Relaxed surfaces of Sc2S3 (P63/m)

Miller indices refer to the conventional cell with roughly a = 15.1 Å, c = 3.7 Å. A slab's termination, or an adsorbate's site, needn't be the most stable one. Unless it was free, the lattice is the bulk crystal's, which may come from another functional.

A (10-10) slab (18 S and 12 Sc atoms), relaxed in r2SCAN:
30
Lattice="3.6613 0 0 0 15.1642 0 0 0 27.2689" pbc="T T F"
S 2.746 2.451 7.444
S 0.915 14.461 7.738
Sc 2.746 12.641 8.212
S 0.915 11.021 8.47
Sc 0.915 3.469 8.747
Sc 2.746 0.553 9.11
S 2.746 4.712 10.127
S 0.915 1.68 10.502
S 2.746 13.334 10.61
Sc 0.915 11.58 10.956
S 2.746 9.743 11.293
Sc 0.915 4.059 11.902
S 0.915 6.524 12.56
Sc 0.915 9.029 12.972
S 2.746 3.583 13.573
S 0.915 11.582 13.696
Sc 2.746 6.135 14.297
S 2.746 8.64 14.709
Sc 2.746 11.106 15.367
S 0.915 5.421 15.976
Sc 2.746 3.584 16.313
S 0.915 1.831 16.658
S 2.746 13.484 16.766
S 0.915 10.452 17.142
Sc 0.915 14.611 18.159
Sc 2.746 11.695 18.522
S 2.746 4.143 18.799
Sc 0.915 2.523 19.057
S 2.746 0.703 19.531
S 0.915 12.714 19.825

A (21-30) slab (54 S and 36 Sc atoms), relaxed in r2SCAN with the first 56 atoms held:
90
Lattice="3.6613 0 0 0 40.1207 0 0 0 32.2615" pbc="T T F"
S 2.746 19.93 11.881
S 0.915 0.74 12.181
Sc 2.746 35.049 12.204
Sc 2.746 2.484 12.316
S 0.915 26.369 12.414
S 2.746 7.816 12.532
S 0.915 10.932 12.541
Sc 2.746 28.146 12.461
S 0.915 4.331 12.652
Sc 0.915 38.219 12.652
S 0.915 29.927 12.878
Sc 0.915 18.715 13.313
S 2.746 32.882 13.531
S 0.915 35.897 13.767
Sc 2.746 9.943 13.985
S 2.746 38.851 14.42
S 2.746 24.326 14.646
Sc 2.746 30.56 14.646
Sc 0.915 0.512 14.836
S 2.746 17.726 14.756
S 0.915 20.842 14.766
S 2.746 2.289 14.884
Sc 0.915 26.174 14.982
S 2.746 27.918 15.117
Sc 0.915 33.729 15.094
S 0.915 8.728 15.417
S 2.746 11.671 16.037
Sc 0.915 23.075 15.98
S 0.915 31.315 16.224
Sc 2.746 19.912 16.281
S 2.746 34.259 16.845
S 0.915 15.068 17.145
Sc 2.746 9.258 17.167
Sc 2.746 16.813 17.279
S 0.915 0.577 17.377
Sc 2.746 2.354 17.425
S 2.746 22.145 17.495
S 0.915 25.26 17.505
Sc 0.915 12.427 17.615
S 0.915 18.66 17.616
S 0.915 4.135 17.842
Sc 0.915 33.044 18.277
S 2.746 7.09 18.494
S 0.915 10.105 18.731
Sc 2.746 24.272 18.949
S 2.746 13.059 19.383
Sc 2.746 4.768 19.61
S 2.746 38.655 19.61
S 2.746 32.055 19.72
S 0.915 35.171 19.73
Sc 0.915 14.84 19.8
S 2.746 16.618 19.848
Sc 0.915 0.382 19.946
S 2.746 2.126 20.08
Sc 0.915 7.937 20.058
S 0.915 23.057 20.38
S 0.915 12.105 7.444
S 0.915 36.607 7.645
Sc 2.746 13.723 7.699
S 0.915 15.6 7.831
S 2.746 18.698 8.589
Sc 2.746 35.974 9.003
Sc 2.746 16.362 9.525
S 2.746 9.983 9.658
S 0.915 6.472 9.823
Sc 0.915 11.853 9.971
S 2.746 13.612 10.198
Sc 0.915 19.232 10.158
S 0.915 34.538 10.509
Sc 0.915 8.76 10.962
S 2.746 37.577 11.116
S 0.915 16.953 11.211
Sc 2.746 5.783 11.318
Sc 0.915 37.204 20.944
S 0.915 5.409 21.145
S 2.746 26.033 21.05
Sc 2.746 34.226 21.3
S 2.746 8.448 21.753
Sc 2.746 23.754 22.104
S 0.915 29.375 22.064
Sc 2.746 31.133 22.29
S 2.746 36.515 22.438
S 0.915 33.004 22.604
Sc 0.915 26.625 22.737
Sc 0.915 7.012 23.259
S 0.915 24.289 23.672
S 2.746 27.387 24.431
S 2.746 6.38 24.617
Sc 0.915 29.264 24.562
S 2.746 30.882 24.818
